Relaxed structures from a DFT study of gaseous Ir(MeCp)(C2H4); name: (ethylene)(methylcyclopentadienyl)iridium

They can include metastable forms and fragments. An ion may have rearranged or come apart. Learned potentials proposed many of the starting structures.

The neutral form of Ir(MeCp)(C2H4) (8 C, 11 H and 1 Ir atoms, singlet), relaxed in ωB97X-D3(BJ):
20
pbc="F F F"
Ir 0.807 -0.442 0.217
C 0.493 1.527 -0.714
C -0.666 0.983 -0.007
C -2.011 0.715 -0.612
C -0.361 0.989 1.422
C 0.993 1.353 1.549
C 1.517 1.69 0.237
H 0.554 1.721 -1.783
H -1.906 0.355 -1.646
H -2.616 1.636 -0.627
H -2.553 -0.046 -0.033
H -1.044 0.713 2.223
H 1.564 1.381 2.477
H 2.538 2.009 0.033
C 0.186 -2.411 0.254
C 0.745 -2.07 -1.052
H 0.8 -3.044 0.913
H -0.887 -2.597 0.377
H 0.104 -1.993 -1.938
H 1.743 -2.469 -1.29

The cation of Ir(MeCp)(C2H4) (8 C, 11 H and 1 Ir atoms, charge +1, doublet), relaxed in ωB97X-D3(BJ):
20
pbc="F F F"
Ir 0.84 -0.524 0.478
C 0.668 1.292 -0.675
C -0.577 0.948 0.017
C -1.899 0.692 -0.63
C -0.318 1.053 1.436
C 1.064 1.376 1.597
C 1.65 1.58 0.306
H 0.796 1.342 -1.756
H -1.78 0.186 -1.598
H -2.397 1.658 -0.813
H -2.55 0.091 0.018
H -1.047 0.886 2.229
H 1.588 1.476 2.548
H 2.695 1.83 0.113
C -0.156 -2.372 0.07
C 0.63 -2.022 -1.047
H 0.237 -3.1 0.795
H -1.246 -2.278 0.051
H 0.176 -1.643 -1.967
H 1.626 -2.47 -1.174

The anion of Ir(MeCp)(C2H4) (8 C, 11 H and 1 Ir atoms, charge -1, doublet), relaxed in ωB97X-D3(BJ):
20
pbc="F F F"
Ir 0.59 -0.603 0.19
C 0.359 1.453 -0.742
C -0.758 1.195 0.123
C -2.204 1.177 -0.284
C -0.255 1.06 1.459
C 1.176 1.202 1.407
C 1.557 1.449 0.051
H 0.299 1.627 -1.818
H -2.313 0.795 -1.312
H -2.658 2.186 -0.244
H -2.783 0.514 0.378
H -0.858 0.91 2.355
H 1.854 1.153 2.26
H 2.57 1.63 -0.309
C -0.116 -2.499 -0.255
C 1.258 -2.321 -0.762
H -0.262 -3.189 0.594
H -0.945 -2.579 -0.977
H 1.424 -2.274 -1.851
H 2.064 -2.886 -0.263
